Relaxed point defects in Co4Ga3Ge (Im-3m)

Each is one defect in a periodic cell, named by the atoms that it adds and removes. Nearby atoms may have rearranged, and its site needn't be the most stable one. Unless it was free, the lattice is the bulk crystal's, which may come from another functional.

One Co vacancy (Co31Ga24Ge8, net moment 2.5 μB), relaxed in r2SCAN:
63
Lattice="5.786 5.786 5.5934 -5.786 5.786 5.5934 -5.786 -5.786 5.5934" pbc="T T T"
Co -1.426 -1.426 1.405
Ga 0.061 0.061 2.748
Ge -2.89 -2.89 2.798
Ga -2.892 -0.006 2.807
Ga 0.058 2.835 2.752
Ge -2.886 2.895 2.804
Ge 2.856 2.856 2.774
Co -4.338 -1.472 4.209
Co -1.447 -1.447 4.195
Co -4.338 1.445 4.195
Co -1.421 1.445 4.181
Co 1.456 1.456 4.244
Co -1.447 4.34 4.195
Co 1.439 4.326 4.191
Co 4.34 4.34 4.195
Ge -5.749 -5.749 5.616
Ga -5.728 -2.951 5.638
Ga -2.954 -2.954 5.642
Ga -2.887 -0.001 5.583
Ge -0.003 -0.003 5.592
Ga -2.887 2.894 5.583
Ga -0.008 2.902 5.598
Ga 2.903 2.903 5.6
Co -7.203 -1.476 6.992
Co -1.467 -1.467 6.985
Co -4.335 -1.404 6.997
Co -7.225 1.444 6.993
Co -4.34 1.447 6.992
Co -1.454 1.449 6.99
Co 1.447 1.447 6.992
Co -4.344 4.297 6.986
Co 1.444 4.347 6.993
Co -1.476 4.369 6.992
Co -1.404 7.237 6.997
Co 1.447 7.233 6.992
Co 4.297 7.228 6.986
Ga -2.951 5.844 8.346
Ga -8.671 -0.009 8.386
Ga -5.792 -0.001 8.4
Ga -2.887 -0.002 8.4
Ga -0.01 -0.01 8.383
Ga -5.792 2.894 8.4
Ge -2.891 2.9 8.397
Ga -0.009 2.901 8.386
Ga -0.001 5.78 8.4
Ga -0.002 8.686 8.4
Co 1.438 1.438 9.739
Co -10.119 -1.433 9.792
Co -7.258 1.448 9.802
Co -4.341 1.448 9.788
Co -1.433 1.454 9.792
Co -1.447 4.34 9.788
Co -4.341 4.365 9.775
Co -1.46 7.225 9.784
Ge -5.793 -0.002 11.18
Ga -2.891 -0.006 11.176
Ga -8.737 0.058 11.231
Ga -5.787 2.899 11.177
Ga -2.892 2.899 11.177
Ga -2.884 5.778 11.191
Ge -0.002 5.779 11.18
Ga -0.006 8.681 11.176
Co -4.337 4.332 12.584

One Ga vacancy (Co32Ga23Ge8, net moment 0.5 μB), relaxed in r2SCAN:
63
Lattice="5.786 5.786 5.5934 -5.786 5.786 5.5934 -5.786 -5.786 5.5934" pbc="T T T"
Ga -0.003 0.012 2.784
Ga -0.014 2.886 2.797
Ge -2.934 -2.852 2.889
Co -1.491 1.422 4.197
Co 1.446 1.449 4.191
Co -1.466 4.337 4.194
Co -2.935 -2.85 5.433
Ga -5.659 -2.806 5.534
Ga -2.98 -0.127 5.534
Ge 0.005 0.024 5.598
Ga -2.894 2.895 5.598
Ga -0.009 2.89 5.583
Ge 0.012 5.775 5.594
Ge 5.762 5.782 5.598
Co -4.366 -4.336 6.974
Co -1.45 -1.42 6.974
Co -4.333 1.431 6.972
Co -1.454 1.447 6.98
Co 1.451 1.483 7.011
Co -4.343 4.346 6.985
Co -1.428 4.349 6.999
Co 1.462 4.324 6.953
Co 4.303 4.335 7.011
Co -1.43 7.217 6.985
Co 1.437 7.215 6.999
Co -4.361 -1.425 7.051
Ga -5.792 0.007 8.39
Ga -2.885 0.014 8.391
Ga -0.012 0.003 8.378
Ga -5.78 2.889 8.371
Ge -2.892 2.896 8.379
Ga 0.032 2.947 8.414
Ga 0.056 5.731 8.434
Ga -2.897 5.796 8.379
Ga 2.839 5.754 8.414
Co -4.337 -1.448 9.784
Co -1.448 -1.446 9.785
Co -7.22 1.435 9.791
Co -4.337 1.466 9.787
Co -1.422 1.491 9.79
Co -7.188 4.348 9.789
Co -4.343 4.341 9.787
Co -1.483 4.344 9.791
Co -1.434 7.22 9.774
Co 1.442 7.269 9.791
Ga -8.677 0.034 11.2
Ga -2.889 0.009 11.176
Ga -5.82 2.891 11.2
Ga -2.894 2.894 11.192
Ga -2.898 5.799 11.191
Ge 0.008 5.779 11.169
Ga -2.888 8.675 11.163
Ga -0.013 8.684 11.191
Co -1.446 1.455 12.574
Co -4.346 4.344 12.578
Co -1.431 4.334 12.566
Co -1.464 7.25 12.591
Ge -8.677 2.891 13.857
Ga -5.796 2.897 13.972
Ge -2.895 2.892 13.972
Ga -2.888 5.781 13.965
Co -4.341 4.343 15.38
Co -4.348 7.189 15.382

One Ge vacancy (Co32Ga24Ge7, net moment 0.6 μB), relaxed in r2SCAN:
63
Lattice="5.786 5.786 5.5934 -5.786 5.786 5.5934 -5.786 -5.786 5.5934" pbc="T T T"
Co -1.472 1.472 1.428
Ga -2.904 0.004 2.82
Ge -2.886 2.886 2.8
Ga -0.004 2.904 2.82
Co -4.34 -1.447 4.209
Co -1.426 1.426 4.194
Co -4.346 1.468 4.229
Co -1.468 4.346 4.229
Co 1.447 4.34 4.209
Ge -5.784 0.006 5.591
Ga -2.883 -0.003 5.588
Ge 0 0.001 5.598
Ga -2.925 2.925 5.639
Ga 0.004 2.883 5.588
Ga -5.702 3.061 5.649
Ga -3.06 5.702 5.649
Ge -0.006 5.784 5.591
Co -5.773 5.773 5.695
Co -4.31 -4.269 7.003
Co -7.208 -1.446 6.987
Co -4.344 -1.447 6.989
Co -1.434 -1.433 6.99
Co -4.338 1.414 6.996
Co 1.433 1.434 6.99
Co -7.187 1.469 6.985
Co -1.451 1.452 6.986
Co -1.414 4.338 6.996
Co 1.448 4.344 6.989
Co 4.269 4.31 7.003
Co -1.469 7.187 6.985
Co 1.446 7.209 6.987
Ga -5.717 5.717 8.236
Ga -8.659 0.008 8.382
Ga -5.787 -0.005 8.403
Ga -2.889 -0.004 8.396
Ge -8.677 2.883 8.4
Ga -5.736 2.922 8.363
Ge -2.927 2.927 8.366
Ga 0.004 2.889 8.396
Ga -2.922 5.736 8.363
Ga 0.005 5.787 8.403
Ge -2.883 8.677 8.4
Ga -0.008 8.66 8.382
Ga -0.008 0.008 8.539
Co -7.229 1.437 9.801
Co -10.065 1.477 9.775
Co -4.343 1.453 9.791
Co -1.502 1.503 9.758
Co -4.344 4.344 9.816
Co -1.453 4.344 9.791
Co -7.184 4.355 9.762
Co -4.355 7.184 9.762
Co -1.437 7.229 9.801
Co -1.476 10.066 9.775
Ga -2.821 0.004 11.169
Ga -0.004 2.821 11.169
Ga -8.646 2.912 11.18
Ga -5.79 2.885 11.194
Ga -2.908 2.909 11.196
Ga -2.885 5.79 11.194
Ga -2.912 8.646 11.18
Co -4.358 4.358 12.58
Co -4.291 4.291 15.288
